Relaxed structures from a DFT study of cyclo[CCCHCHCH] adsorbed on Al/Co-terminated CoAl(110)

They can include metastable forms and reference structures, such as a clean host or a free molecule. Learned potentials proposed many of the starting structures, and made any amorphous part.

A slab (Al32C5Co32H3), relaxed in rev-vdW-DF2 with the first 32 atoms held:
72
Lattice="9.8332 0 0 -3.2777 9.2708 0 0 0 25" pbc="T T F"
Al 0 0 6
Co 2.458 0 6
Al 4.917 0 6
Co 7.375 0 6
Co -0.819 2.318 6
Al 1.639 2.318 6
Co 4.097 2.318 6
Al 6.555 2.318 6
Al -1.639 4.635 6
Co 0.819 4.635 6
Al 3.278 4.635 6
Co 5.736 4.635 6
Co -2.458 6.953 6
Al 0 6.953 6
Co 2.458 6.953 6
Al 4.917 6.953 6
Co 0.819 1.159 8.007
Al 3.278 1.159 8.007
Co 5.736 1.159 8.007
Al 8.194 1.159 8.007
Al 0 3.477 8.007
Co 2.458 3.477 8.007
Al 4.917 3.477 8.007
Co 7.375 3.477 8.007
Co -0.819 5.794 8.007
Al 1.639 5.794 8.007
Co 4.097 5.794 8.007
Al 6.555 5.794 8.007
Al -1.639 8.112 8.007
Co 0.819 8.112 8.007
Al 3.278 8.112 8.007
Co 5.736 8.112 8.007
Al 0 0 10.02
Al 4.921 0.005 10.011
Co -0.819 2.318 10
Al 1.643 2.324 10.011
Co 4.097 2.318 10.003
Al 6.552 2.312 10.011
Al -1.639 4.635 10.019
Co 0.807 4.644 10.005
Al 3.274 4.63 10.011
Co 5.738 4.638 10.008
Co -2.458 6.953 10.01
Al 0 6.954 10.019
Co 2.458 6.953 10
Al 4.916 6.953 10.02
Co -0.821 9.269 10.008
Co 4.11 9.262 10.005
Co 0.829 1.196 11.929
Co 5.736 1.159 11.945
Co 7.366 3.439 11.929
Co 2.459 3.477 11.945
Co 4.065 5.773 11.93
Co 0.851 8.133 11.93
Co -0.814 5.791 11.964
Co 5.731 8.115 11.964
Al 3.287 1.173 12.149
Al 8.19 1.157 12.12
Al 0.005 3.479 12.12
Al 4.907 3.463 12.149
Al 6.521 5.744 12.113
Al 1.638 5.789 12.12
Al 3.278 8.117 12.12
Al -1.604 8.162 12.113
C -1.83 6.512 13.469
C 6.747 7.394 13.47
C -1.519 6.295 14.848
C 6.437 7.611 14.848
H -0.676 5.705 15.201
H 5.594 8.202 15.202
C -2.457 6.954 15.654
H -2.457 6.954 16.744

A slab (Al32C5Co32H3), relaxed in rev-vdW-DF2 with the first 32 atoms held:
72
Lattice="9.8332 0 0 -3.2777 9.2708 0 0 0 25" pbc="T T F"
Al 0 0 6
Co 2.458 0 6
Al 4.917 0 6
Co 7.375 0 6
Co -0.819 2.318 6
Al 1.639 2.318 6
Co 4.097 2.318 6
Al 6.555 2.318 6
Al -1.639 4.635 6
Co 0.819 4.635 6
Al 3.278 4.635 6
Co 5.736 4.635 6
Co -2.458 6.953 6
Al 0 6.953 6
Co 2.458 6.953 6
Al 4.917 6.953 6
Co 0.819 1.159 8.007
Al 3.278 1.159 8.007
Co 5.736 1.159 8.007
Al 8.194 1.159 8.007
Al 0 3.477 8.007
Co 2.458 3.477 8.007
Al 4.917 3.477 8.007
Co 7.375 3.477 8.007
Co -0.819 5.794 8.007
Al 1.639 5.794 8.007
Co 4.097 5.794 8.007
Al 6.555 5.794 8.007
Al -1.639 8.112 8.007
Co 0.819 8.112 8.007
Al 3.278 8.112 8.007
Co 5.736 8.112 8.007
Al 0 0 9.979
Al 4.916 0 10.011
Co 7.366 0.012 9.994
Al 1.657 2.305 10.019
Co 4.111 2.314 9.994
Al 6.558 2.322 10.049
Co 9.005 2.328 10.02
Al -1.638 4.636 10.009
Co 0.807 4.641 10.02
Al 3.278 4.635 9.979
Co 5.748 4.63 10.02
Co -2.45 6.943 10.019
Al -0.003 6.949 10.049
Co 2.444 6.957 9.994
Al 4.898 6.966 10.019
Co -0.812 9.259 9.994
Co 0.8 1.076 11.916
Co 2.53 3.522 11.916
Co 4.025 5.749 11.916
Co 5.754 8.195 11.916
Co 5.716 1.131 11.956
Co 7.446 3.579 12.05
Co 0.838 8.14 11.957
Al 3.248 1.18 12.135
Al 8.171 1.191 12.142
Al 0.155 3.367 12.085
Al 4.954 3.465 12.142
Co -0.892 5.693 12.052
Al 1.601 5.806 12.142
Al 6.399 5.905 12.082
Al -1.616 8.081 12.142
Al 3.306 8.092 12.135
C -1.052 4.221 13.494
C 7.603 5.049 13.492
C -0.709 3.973 14.871
C 7.249 5.292 14.867
H 0.135 3.377 15.215
H 6.402 5.887 15.207
C 8.183 4.631 15.679
H 8.178 4.628 16.769

A slab (Al32C5Co32H3), relaxed in rev-vdW-DF2 with the first 32 atoms held:
72
Lattice="9.8332 0 0 -3.2777 9.2708 0 0 0 25" pbc="T T F"
Al 0 0 6
Co 2.458 0 6
Al 4.917 0 6
Co 7.375 0 6
Co -0.819 2.318 6
Al 1.639 2.318 6
Co 4.097 2.318 6
Al 6.555 2.318 6
Al -1.639 4.635 6
Co 0.819 4.635 6
Al 3.278 4.635 6
Co 5.736 4.635 6
Co -2.458 6.953 6
Al 0 6.953 6
Co 2.458 6.953 6
Al 4.917 6.953 6
Co 0.819 1.159 8.007
Al 3.278 1.159 8.007
Co 5.736 1.159 8.007
Al 8.194 1.159 8.007
Al 0 3.477 8.007
Co 2.458 3.477 8.007
Al 4.917 3.477 8.007
Co 7.375 3.477 8.007
Co -0.819 5.794 8.007
Al 1.639 5.794 8.007
Co 4.097 5.794 8.007
Al 6.555 5.794 8.007
Al -1.639 8.112 8.007
Co 0.819 8.112 8.007
Al 3.278 8.112 8.007
Co 5.736 8.112 8.007
Al 0 0 9.979
Al 4.917 0 10.009
Co 7.367 0.013 9.995
Al 1.654 2.306 10.021
Co 4.108 2.313 9.995
Al 6.557 2.32 10.044
Co 9.008 2.328 10.019
Al -1.639 4.635 10.005
Co 0.805 4.64 10.023
Al 3.278 4.636 9.984
Co 5.751 4.632 10.024
Co -2.452 6.943 10.019
Al -0.001 6.951 10.043
Co 2.448 6.958 9.994
Al 4.902 6.965 10.021
Co -0.811 9.258 9.995
Co 0.797 1.078 11.915
Co 2.524 3.515 11.918
Co 4.032 5.756 11.918
Co 5.758 8.194 11.915
Co 5.715 1.132 11.954
Co 7.433 3.573 12.033
Co -0.876 5.7 12.03
Co 0.841 8.139 11.953
Al 3.247 1.175 12.133
Al 8.171 1.192 12.142
Al 0.152 3.371 12.11
Al 4.946 3.468 12.135
Al 1.61 5.804 12.135
Al 6.403 5.901 12.111
Al -1.616 8.08 12.141
Al 3.309 8.096 12.133
C -1.188 4.072 13.503
C 7.749 5.21 13.504
C -0.91 3.752 14.875
C 7.483 5.539 14.876
H -0.257 2.95 15.218
H 6.834 6.344 15.219
C -1.626 4.648 15.685
H -1.62 4.652 16.775
